Relaxed surfaces of MnSnO3 (R-3)

Miller indices refer to the conventional cell with roughly a = 5.4 Å, c = 14.6 Å. A slab's termination, or an adsorbate's site, needn't be the most stable one. Unless it was free, the lattice is the bulk crystal's, which may come from another functional.

A (0001) slab (6 Mn, 18 O and 6 Sn atoms), relaxed in r2SCAN:
30
Lattice="5.3615 0 0 -2.6807 4.6432 0 0 0 27.9215" pbc="T T F"
Mn 0 0 7.62
O 3.434 0.052 7.986
O 1.009 1.643 7.986
O 3.599 2.948 7.986
Sn 0 3.095 8.977
Sn 2.681 1.548 9.227
O -0.899 1.712 10.275
O 1.648 3.009 10.275
O -0.749 4.566 10.275
Mn 0 0 11.134
Mn 0 3.095 11.982
O 3.75 0.066 12.813
O 0.862 1.363 12.813
O 3.43 3.215 12.813
Sn 2.681 1.548 13.726
Sn 0 0 14.196
O 1.818 0.185 15.109
O 4.292 1.482 15.109
O 1.932 2.976 15.109
Mn 0 3.095 15.939
Mn 2.681 1.548 16.788
O 0.748 1.625 17.647
O -1.647 3.183 17.647
O 0.899 4.479 17.647
Sn 0 0 18.695
Sn 0 3.095 18.945
O -0.754 1.495 19.935
O 1.763 3.243 19.935
O -1.009 4.548 19.935
Mn 2.681 1.548 20.303
